Relaxed structures: Pn-3m SiC2N4(100) on R3m Ga3PO7(11-20)

2 cells of SiC2N4(100) on 3 of Ga3PO7(11-20), with [010] along [0001]; the film is strained by +2.9% and +1.4% in the plane and −3.3% along its normal. The learned potential PET-MAD placed the film on the substrate, for up to three pairs of terminations. DFT then relaxed up to 6 Å on each side of the interface, with the rest of the substrate held and the rest of the film rigid, and the same atoms of each slab alone.

The strained slab of Pn-3m SiC2N4(100) alone (24 C, 48 N and 12 Si atoms), relaxed in r2SCAN+rVV10:
84
Lattice="2.9771 6.041 0 -12.2581 6.041 0 0 0 33.6" pbc="T T F"
N 2.361 6.071 7.5
C 1.375 6.077 8.127
N -3.531 6.533 8.782
N 0.325 6.167 8.896
C -4.454 7.211 9.017
N -5.44 8.018 9.306
N -0.368 3.394 9.425
Si -0.558 5.035 9.59
Si -6.885 7.583 9.854
C -0.32 2.367 10.067
N -7.405 6.01 10.064
C -6.798 4.967 10.28
N -8.015 8.671 10.349
N -6.255 3.921 10.502
N -0.253 1.328 10.655
C -8.348 9.777 10.738
N -1.555 5.424 10.875
C -2.029 6.499 11.206
N -8.744 10.818 11.157
N -2.524 7.491 11.647
Si 0.085 0.215 11.853
Si -5.976 3.032 11.926
N -4.717 3.823 12.729
N 1.634 5.972 12.719
N -10.846 6.843 12.729
N -4.495 8.993 12.719
C -3.813 4.137 13.456
C 0.741 5.655 13.459
C -9.942 7.158 13.456
C -5.388 8.675 13.459
N -2.903 4.45 14.177
N -0.151 5.34 14.199
N -9.032 7.471 14.177
N -6.28 8.361 14.199
Si -1.534 4.896 15.073
Si -7.663 7.917 15.073
N -1.041 3.605 16.025
N -2.046 6.184 16.022
N -7.17 6.625 16.025
N -8.175 9.204 16.022
C -0.748 2.632 16.666
C -6.877 5.652 16.666
C -2.329 7.158 16.665
C -8.459 10.179 16.665
N -0.461 1.653 17.309
N -6.59 4.674 17.309
N -2.616 8.133 17.308
N -8.745 11.154 17.308
Si 0.039 0.363 18.26
Si -6.09 3.383 18.26
N -4.717 3.823 19.15
N 1.634 5.972 19.139
N -10.846 6.843 19.15
N -4.495 8.993 19.139
C -3.813 4.137 19.876
C 0.741 5.655 19.879
C -9.942 7.158 19.876
C -5.388 8.675 19.879
N -2.903 4.45 20.598
N -0.151 5.34 20.62
N -9.032 7.471 20.598
N -6.28 8.361 20.62
Si -1.543 4.936 21.453
Si -7.672 7.957 21.453
N -1.999 6.287 22.36
N -8.128 9.308 22.36
N -1.146 3.641 22.489
N -7.275 6.661 22.489
C -0.55 2.621 22.636
C -6.679 5.642 22.636
N -0.025 1.519 22.756
N -6.154 4.54 22.756
C -1.813 7.345 22.874
C -7.942 10.365 22.874
N -4.6 2.363 23.437
N -10.729 5.384 23.437
Si -4.834 3.983 23.616
Si -10.963 7.004 23.616
N -3.981 4.971 24.543
N -10.11 7.992 24.543
C -3.096 4.641 25.449
C -9.225 7.662 25.449
N -2.327 4.421 26.304
N -8.456 7.441 26.304
